Relaxed surfaces of GaAs (F-43m)

Miller indices refer to the conventional cell with roughly a = 5.7 Å. A slab's termination, or an adsorbate's site, needn't be the most stable one. Unless it was free, the lattice is the bulk crystal's, which may come from another functional.

A (110) slab (5 As and 5 Ga atoms), relaxed in r2SCAN:
10
Lattice="4.0068 0 0 0 5.6665 0 0 0 21.9536" pbc="T T F"
As 2.003 1.481 6.744
Ga 0 0.297 7.412
Ga 2.003 2.695 8.902
As 0 4.121 8.977
As 2.003 1.333 10.977
Ga 0 5.561 10.977
As 0 4.121 12.977
Ga 2.003 2.695 13.052
Ga 0 0.297 14.541
As 2.003 1.481 15.21

A (110) slab with H added as an adsorbate (10 As, 10 Ga and 1 H atoms, net moment 1 μB), relaxed in r2SCAN with the first 12 atoms held:
21
Lattice="4.0068 5.6665 0 -4.0068 5.6665 0 0 0 21.9536" pbc="T T F"
As -2.003 7.147 5.494
As 2.003 7.147 5.494
Ga 0 0.297 6.162
Ga 0 5.963 6.162
As 0 4.121 7.727
Ga -2.003 8.362 7.652
Ga 2.003 8.362 7.652
As 0 9.787 7.727
Ga 0 5.561 9.727
As -2.003 6.999 9.727
As 2.003 6.999 9.727
Ga 0 11.228 9.727
As 0.024 4.177 11.739
Ga 2.033 8.429 11.734
As -0.012 9.773 11.728
Ga -2.036 8.331 11.827
Ga 0.121 0.266 13.319
As 1.929 6.861 13.608
Ga -0.206 5.523 13.81
As -1.993 7.185 14.006
H -0.085 4.576 15.036

A (110) slab with H added as an adsorbate (10 As, 10 Ga and 1 H atoms, net moment 1 μB), relaxed in r2SCAN with the first 12 atoms held:
21
Lattice="4.0068 5.6665 0 -4.0068 5.6665 0 0 0 21.9536" pbc="T T F"
As -2.003 7.147 5.494
As 2.003 7.147 5.494
Ga 0 0.297 6.162
Ga 0 5.963 6.162
As 0 4.121 7.727
Ga -2.003 8.362 7.652
Ga 2.003 8.362 7.652
As 0 9.787 7.727
Ga 0 5.561 9.727
As -2.003 6.999 9.727
As 2.003 6.999 9.727
Ga 0 11.228 9.727
As -0.008 4.109 11.738
Ga -1.962 8.442 11.696
Ga 1.967 8.333 11.823
As 0.021 9.851 11.759
Ga 0.146 5.924 13.319
As -2.059 6.876 13.621
Ga 3.815 5.528 13.839
As 1.999 7.204 14.035
H -1.857 7.814 14.784

A (110) slab with H added as an adsorbate (10 As, 10 Ga and 1 H atoms, net moment 0.9 μB), relaxed in r2SCAN with the first 12 atoms held:
21
Lattice="4.0068 5.6665 0 -4.0068 5.6665 0 0 0 21.9536" pbc="T T F"
As -2.003 7.147 5.494
As 2.003 7.147 5.494
Ga 0 0.297 6.162
Ga 0 5.963 6.162
As 0 4.121 7.727
Ga -2.003 8.362 7.652
Ga 2.003 8.362 7.652
As 0 9.787 7.727
Ga 0 5.561 9.727
As -2.003 6.999 9.727
As 2.003 6.999 9.727
Ga 0 11.228 9.727
As 0.001 3.959 11.551
Ga -1.943 8.322 11.813
Ga 1.944 8.323 11.812
As 0 9.843 11.776
H -0.001 4.631 13.008
Ga 0 0.345 13.406
As -2.095 7.34 14.049
As 2.095 7.342 14.048
Ga 0.001 6.099 14.061

A (110) slab (10 As and 10 Ga atoms), relaxed in r2SCAN with the first 12 atoms held:
20
Lattice="4.0068 5.6665 0 -4.0068 5.6665 0 0 0 21.9536" pbc="T T F"
As -2.003 7.147 5.494
As 2.003 7.147 5.494
Ga 0 0.297 6.162
Ga 0 5.963 6.162
As 0 4.121 7.727
Ga -2.003 8.362 7.652
Ga 2.003 8.362 7.652
As 0 9.787 7.727
Ga 0 5.561 9.727
As -2.003 6.999 9.727
As 2.003 6.999 9.727
Ga 0 11.228 9.727
As 0.001 4.121 11.728
As 0.001 9.787 11.727
Ga -2.003 8.362 11.802
Ga 2.005 8.362 11.803
Ga 0 0.297 13.291
Ga 0 5.964 13.293
As -2.004 7.146 13.961
As 2.004 7.146 13.961
